Relaxed crystal structures

CrN (P63mc), relaxed in r2SCAN:
{"group": "P6_3mc", "cell": {"a": 3.117, "c": 5.157}, "sites": [["Cr", "2b", "1/3", "2/3", 0], ["N", "2b", "1/3", "2/3", 0.3766]]}

CrN (P42/mmc), relaxed in r2SCAN:
{"group": "P4_2/mmc", "cell": {"a": 2.841, "c": 5.335}, "sites": [["Cr", "2c", 0, 0.5, 0], ["N", "2e", 0, 0, 0.25]]}

CrN (P-3m1), relaxed in r2SCAN:
{"group": "P-3m1", "cell": {"a": 3.054, "c": 12.631}, "sites": [["Cr", "1a", 0, 0, 0], ["N", "2d", "1/3", "2/3", 0.0818], ["Cr", "2d", "1/3", "2/3", 0.2214], ["N", "2d", "2/3", "1/3", 0.2706], ["Cr", "2d", "2/3", "1/3", 0.4202], ["N", "1b", 0, 0, 0.5]]}

CrN (I4/mmm), relaxed in r2SCAN:
{"group": "I4/mmm", "cell": {"a": 10.697, "c": 4.085}, "sites": [["Cr", "2a", 0, 0, 0], ["Cr", "8h", 0.1828, 0.1828, 0], ["Cr", "8j", 0.3071, 0.5, 0], ["N", "2b", 0, 0, 0.5], ["N", "8h", 0.3095, 0.3095, 0], ["N", "8i", 0.1939, 0, 0]]}

CrN (Imm2), relaxed in r2SCAN:
{"group": "Imm2", "cell": {"a": 2.909, "b": 5.75, "c": 23.017}, "sites": [["Cr", "2a", 0, 0, 0.005], ["Cr", "2b", 0, 0.5, -0.012], ["N", "4d", 0, 0.2468, 0.5033], ["N", "2a", 0, 0, 0.0907], ["N", "2b", 0, 0.5, 0.0973], ["Cr", "4d", 0, 0.2461, 0.589], ["Cr", "2a", 0, 0, 0.18], ["Cr", "2b", 0, 0.5, 0.1853], ["N", "4d", 0, 0.2529, 0.6853], ["N", "2a", 0, 0, 0.2727], ["N", "2b", 0, 0.5, 0.2787], ["Cr", "4d", 0, 0.239, 0.7709], ["Cr", "2a", 0, 0, 0.3579], ["N", "2b", 0, 0.5, 0.9078]]}

CrN (P21/m), relaxed in r2SCAN:
{"group": "P2_1/m", "cell": {"a": 5.959, "b": 4.106, "c": 8.929, "beta": 99.11}, "sites": [["Cr", "2e", 0.0273, 0.25, 0.1174], ["N", "2e", 0.028, 0.75, 0.0995], ["N", "2e", 0.2996, 0.25, 0.253], ["N", "2e", 0.8256, 0.25, 0.2579], ["Cr", "2e", 0.3153, 0.75, 0.257], ["Cr", "2e", 0.8112, 0.75, 0.2513], ["Cr", "2e", 0.104, 0.25, 0.4282], ["Cr", "2e", 0.5937, 0.25, 0.4045], ["N", "2e", 0.12, 0.75, 0.42], ["N", "2e", 0.601, 0.75, 0.4138]]}

CrN (Pm-3n), relaxed in r2SCAN:
{"group": "Pm-3n", "cell": {"a": 5.414}, "sites": [["Cr", "6c", 0.25, 0, 0.5], ["N", "6d", 0.25, 0.5, 0]]}

CrN (I4/mcm), relaxed in r2SCAN:
{"group": "I4/mcm", "cell": {"a": 6.731, "c": 4.11}, "sites": [["Cr", "8h", 0.1462, 0.6462, 0], ["N", "8h", 0.3511, 0.8511, 0]]}
